Relaxed structures: Pm-3m LaZn(111) on Fm-3m Cu(111)

1 cell of LaZn(111) on 4 of Cu(111), with [1-10] along [10-1]; the film is strained by −4.5% and −4.5% in the plane and +5.4% along its normal. The learned potential PET-MAD placed the film on the substrate, for up to three pairs of terminations. DFT then relaxed up to 6 Å on each side of the interface, with the rest of the substrate held and the rest of the film rigid, and the same atoms of each slab alone.

The interface (24 Cu, 6 La and 6 Zn atoms), relaxed in r2SCAN+rVV10:
36
Lattice="5.0479 0 0 -2.5239 4.3716 0 0 0 38.4" pbc="T T F"
Cu 1.262 0.724 7.192
Cu 3.787 0.724 7.192
Cu 0.001 2.909 7.192
Cu 2.525 2.909 7.192
Cu 0 1.452 9.22
Cu 2.524 1.452 9.22
Cu -1.262 3.638 9.22
Cu 1.262 3.638 9.22
Cu 0.005 0.002 11.252
Cu 2.529 0.002 11.252
Cu -1.257 2.188 11.252
Cu 1.267 2.188 11.252
Cu 1.271 0.723 13.297
Cu 3.805 0.724 13.294
Cu 0.013 2.913 13.313
Cu 2.538 2.918 13.297
Cu 2.549 1.449 15.301
Cu 0.027 1.431 15.363
Cu -1.251 3.643 15.373
Cu 1.303 3.643 15.363
Cu 1.303 2.17 17.348
Cu -1.224 2.166 17.359
Cu 0.042 4.36 17.359
Cu -2.477 4.352 17.635
Zn 2.537 1.458 19.358
La 0.024 2.91 20.048
Zn -2.486 4.36 21.282
La 2.564 1.444 22.534
Zn 0.046 2.897 23.495
La -2.478 4.354 24.658
Zn 2.57 1.44 25.796
La 0.045 2.894 26.819
Zn -2.481 4.35 28.078
La 2.561 1.429 29.09
Zn 0.034 2.881 30.198
La -2.492 4.336 31.267

The strained slab of Pm-3m LaZn(111) alone (6 La and 6 Zn atoms), relaxed in r2SCAN+rVV10:
12
Lattice="5.0479 0 0 -2.5239 4.3716 0 0 0 25.6" pbc="T T F"
Zn 2.53 1.468 6.92
La -0.01 2.934 7.501
Zn -0.004 0.016 8.613
La 2.54 1.462 9.945
Zn 0.018 2.917 10.811
La 0.022 0.001 12.037
Zn 2.546 1.458 13.174
La 0.02 2.912 14.197
Zn -2.506 4.368 15.456
La 2.536 1.448 16.468
Zn 0.01 2.899 17.577
La 2.531 4.354 18.645

The interface (24 Cu, 6 La and 6 Zn atoms), relaxed in r2SCAN+rVV10:
36
Lattice="5.0479 0 0 -2.5239 4.3716 0 0 0 38.4" pbc="T T F"
Cu 1.262 0.724 7.484
Cu 3.787 0.724 7.484
Cu 0.001 2.909 7.484
Cu 2.525 2.909 7.484
Cu 0 1.452 9.511
Cu 2.524 1.452 9.511
Cu -1.262 3.638 9.511
Cu 1.262 3.638 9.511
Cu 0.005 0.002 11.544
Cu 2.529 0.002 11.544
Cu -1.257 2.188 11.544
Cu 1.267 2.188 11.544
Cu 1.279 0.724 13.56
Cu 3.8 0.719 13.607
Cu 0.02 2.914 13.606
Cu 2.531 2.916 13.605
Cu 0.067 1.424 15.614
Cu 2.52 1.426 15.619
Cu -1.232 3.67 15.619
Cu 1.293 3.63 15.767
Cu -1.224 2.17 17.414
Cu 1.303 2.176 17.86
Cu -2.489 4.351 17.86
Cu 0.046 4.352 17.88
Zn 1.307 0.71 19.969
La -1.205 2.161 20.012
La 1.258 3.652 21.574
Zn -1.228 2.174 23.102
La 1.282 0.726 23.926
Zn 1.28 3.641 25.065
La -1.244 2.184 26.202
Zn 1.281 0.727 27.349
La 1.283 3.637 28.335
Zn -1.235 2.172 29.711
La 1.29 0.717 30.851
Zn 1.288 3.631 31.276

The strained slab of Pm-3m LaZn(111) alone (6 La and 6 Zn atoms), relaxed in r2SCAN+rVV10:
12
Lattice="5.0479 0 0 -2.5239 4.3716 0 0 0 25.6" pbc="T T F"
La -1.234 2.191 6.988
Zn 1.293 0.733 8.066
La 1.285 3.657 9.206
Zn -1.242 2.205 10.194
La 1.288 0.748 11.421
Zn 1.289 3.664 12.428
La -1.235 2.207 13.565
Zn 1.289 0.751 14.712
La 1.291 3.66 15.699
Zn -1.227 2.196 17.075
La 1.298 0.74 18.215
Zn 1.296 3.654 18.64
